Relaxed structures: Fm-3m KCl(100) on F-43m BeS(110)

5 cells of KCl(100) on 6 of BeS(110), with [031] along [001]; the film is strained by +4.6% and −1.4% in the plane and −0.1% along its normal. The learned potential PET-MAD placed the film on the substrate, for up to three pairs of terminations. DFT then relaxed up to 6 Å on each side of the interface, with the rest of the substrate held and the rest of the film rigid, and the same atoms of each slab alone.

The interface (66 Be, 30 Cl, 30 K and 66 S atoms), relaxed in r2SCAN+rVV10:
192
Lattice="0 9.7294 0 -10.3196 0 0 0 0 50.4" pbc="T T F"
S -8.602 3.59 7.195
S -5.162 3.59 7.195
S -1.722 3.59 7.195
S -8.602 8.455 7.195
S -5.162 8.455 7.195
S -1.722 8.455 7.195
Be -6.882 4.526 7.686
Be -3.442 4.526 7.686
Be -0.002 4.526 7.686
Be -6.882 9.39 7.686
Be -3.442 9.39 7.686
Be -0.002 9.39 7.686
Be -8.598 2.434 8.945
Be -5.158 2.434 8.945
Be -1.718 2.434 8.945
Be -8.598 7.299 8.945
Be -5.158 7.299 8.945
Be -1.718 7.299 8.945
S -10.318 1.22 9.002
S -6.878 1.22 9.002
S -3.438 1.22 9.002
S -10.318 6.085 9.002
S -6.878 6.085 9.002
S -3.438 6.085 9.002
S -8.599 3.641 10.7
S -5.159 3.641 10.7
S -1.72 3.641 10.7
Be -6.879 4.861 10.731
Be -3.439 4.861 10.731
Be 0.001 4.861 10.731
S -8.599 8.506 10.7
S -5.159 8.506 10.7
S -1.72 8.506 10.7
Be -6.879 9.726 10.731
Be -3.439 9.726 10.731
Be 0.001 9.726 10.731
S -6.88 1.216 12.424
S -3.44 1.216 12.424
S 0 1.216 12.424
Be -8.6 2.432 12.424
Be -5.16 2.432 12.424
Be -1.72 2.432 12.424
S -6.88 6.081 12.424
S -3.44 6.081 12.424
S 0 6.081 12.424
Be -8.6 7.297 12.424
Be -5.16 7.297 12.424
Be -1.72 7.297 12.424
Be -6.88 0 14.144
Be -3.44 0 14.144
Be 0 0 14.144
S -8.6 3.649 14.144
S -5.16 3.649 14.144
S -1.72 3.649 14.144
Be -6.88 4.865 14.144
Be -3.44 4.865 14.144
Be 0 4.865 14.144
S -8.6 8.513 14.144
S -5.16 8.513 14.144
S -1.72 8.513 14.144
S -6.88 1.216 15.864
S -3.44 1.216 15.864
S 0 1.216 15.864
Be -8.6 2.432 15.864
Be -5.16 2.432 15.864
Be -1.72 2.432 15.864
S -6.88 6.081 15.864
S -3.44 6.081 15.864
S 0 6.081 15.864
Be -8.6 7.297 15.864
Be -5.16 7.297 15.864
Be -1.72 7.297 15.864
Be -6.88 0 17.584
Be -3.44 0 17.584
Be 0 0 17.584
S -8.6 3.649 17.584
S -5.16 3.649 17.584
S -1.72 3.649 17.584
Be -6.88 4.865 17.584
Be -3.44 4.865 17.584
Be 0 4.865 17.584
S -8.6 8.513 17.584
S -5.16 8.513 17.584
S -1.72 8.513 17.584
S -6.88 1.216 19.304
S -3.44 1.216 19.304
S 0 1.216 19.304
Be -8.6 2.432 19.304
Be -5.16 2.432 19.304
Be -1.72 2.432 19.304
S -6.88 6.081 19.304
S -3.44 6.081 19.304
S 0 6.081 19.304
Be -8.6 7.297 19.304
Be -5.16 7.297 19.304
Be -1.72 7.297 19.304
S -8.601 3.645 21.017
S -5.158 3.649 21.019
S -1.72 3.646 21.024
Be -6.877 4.861 21.006
Be -0.004 4.864 21
S -8.599 8.499 21.028
S -5.159 8.495 21.023
S -1.725 8.496 21.027
Be -6.877 9.717 20.995
Be -3.441 9.72 20.996
Be -0.006 9.715 20.997
Be -3.438 4.874 21.052
S -6.878 1.228 22.705
S -3.439 1.23 22.712
S -0.006 1.22 22.713
S -0.001 6.1 22.731
Be -8.611 2.426 22.76
Be -5.152 2.448 22.771
Be -1.729 2.457 22.794
S -6.877 6.072 22.757
S -3.442 6.051 22.807
Be -8.589 7.296 22.792
Be -5.128 7.277 22.785
Be -1.755 7.279 22.793
Be -0.022 4.518 24.005
Be -6.852 9.433 24.039
Be -3.439 9.418 24.023
Be -6.893 4.487 24.061
Be -10.312 9.428 24.053
S -8.634 3.572 24.51
S -5.182 3.556 24.509
S -1.712 3.592 24.521
S -8.575 8.498 24.541
S -5.151 8.467 24.506
S -1.713 8.491 24.518
Be -3.454 4.775 24.562
Cl -3.509 5.647 26.429
K -6.864 6.691 27.409
K -0.29 4.422 27.549
K -4.582 2.623 27.569
K -2.569 8.461 27.622
K -8.744 0.711 27.651
Cl -1.502 1.586 27.716
Cl -7.549 3.685 27.821
Cl -9.895 7.426 27.76
Cl -5.709 9.518 27.776
Cl -4.571 2.657 30.726
Cl -0.551 4.557 30.702
Cl -6.615 6.524 30.677
Cl -2.584 8.408 30.736
Cl -8.752 0.681 30.766
K -1.514 1.606 30.762
K -7.697 3.611 30.794
K -3.591 5.536 30.817
K -9.755 7.465 30.765
K -5.662 9.467 30.785
K -8.743 0.673 33.864
Cl -1.52 1.647 33.864
K -4.616 2.619 33.864
Cl -7.711 3.592 33.864
K -0.488 4.565 33.864
Cl -3.584 5.538 33.864
K -6.679 6.511 33.864
Cl -9.775 7.484 33.864
K -2.552 8.457 33.864
Cl -5.647 9.43 33.864
Cl -8.743 0.673 36.98
K -1.52 1.647 36.98
Cl -4.616 2.619 36.98
K -7.711 3.592 36.98
Cl -0.488 4.565 36.98
K -3.584 5.538 36.98
Cl -6.679 6.511 36.98
K -9.775 7.484 36.98
Cl -2.552 8.457 36.98
K -5.647 9.43 36.98
K -8.73 0.68 40.099
Cl -1.525 1.646 40.097
K -4.603 2.626 40.099
Cl -7.717 3.592 40.097
K -0.475 4.572 40.099
Cl -3.589 5.538 40.097
K -6.667 6.518 40.099
Cl -9.781 7.483 40.097
K -2.539 8.464 40.099
Cl -5.653 9.429 40.097
Cl -8.742 0.67 43.211
K -1.517 1.645 43.191
Cl -4.614 2.616 43.211
K -7.709 3.591 43.191
Cl -0.487 4.562 43.211
K -3.581 5.537 43.191
Cl -6.678 6.508 43.211
K -9.773 7.483 43.191
Cl -2.55 8.453 43.211
K -5.645 9.428 43.191

The strained slab of Fm-3m KCl(100) alone (30 Cl and 30 K atoms), relaxed in r2SCAN+rVV10:
60
Lattice="0 9.7294 0 -10.3196 0 0 0 0 28.8" pbc="T T F"
K -8.74 0.669 6.645
Cl -1.518 1.644 6.612
K -4.615 2.614 6.642
Cl -7.714 3.587 6.618
K -0.487 4.564 6.646
Cl -3.584 5.535 6.618
K -6.676 6.506 6.647
Cl -9.773 7.48 6.617
K -2.547 8.456 6.643
Cl -5.644 9.424 6.616
Cl -8.748 0.668 9.727
K -1.516 1.641 9.719
Cl -4.618 2.609 9.728
K -7.711 3.581 9.724
Cl -0.492 4.558 9.729
K -3.593 5.532 9.726
Cl -6.674 6.5 9.729
K -9.773 7.472 9.726
Cl -2.553 8.447 9.723
K -5.643 9.42 9.72
K -8.746 0.67 12.84
Cl -1.523 1.643 12.84
K -4.619 2.616 12.84
Cl -7.715 3.589 12.84
K -0.491 4.562 12.84
Cl -3.587 5.535 12.84
K -6.683 6.508 12.84
Cl -9.778 7.481 12.84
K -2.555 8.454 12.84
Cl -5.65 9.427 12.84
Cl -8.746 0.67 15.956
K -1.523 1.643 15.956
Cl -4.619 2.616 15.956
K -7.715 3.589 15.956
Cl -0.491 4.562 15.956
K -3.587 5.535 15.956
Cl -6.683 6.508 15.956
K -9.778 7.481 15.956
Cl -2.555 8.454 15.956
K -5.65 9.427 15.956
K -8.733 0.677 19.075
Cl -1.528 1.643 19.073
K -4.606 2.623 19.075
Cl -7.72 3.588 19.073
K -0.478 4.569 19.075
Cl -3.592 5.534 19.073
K -6.67 6.515 19.075
Cl -9.784 7.48 19.073
K -2.542 8.461 19.075
Cl -5.656 9.426 19.073
Cl -8.745 0.667 22.188
K -1.52 1.642 22.167
Cl -4.617 2.613 22.188
K -7.712 3.588 22.167
Cl -0.49 4.559 22.188
K -3.584 5.534 22.167
Cl -6.681 6.504 22.188
K -9.776 7.48 22.167
Cl -2.554 8.45 22.188
K -5.648 9.425 22.167
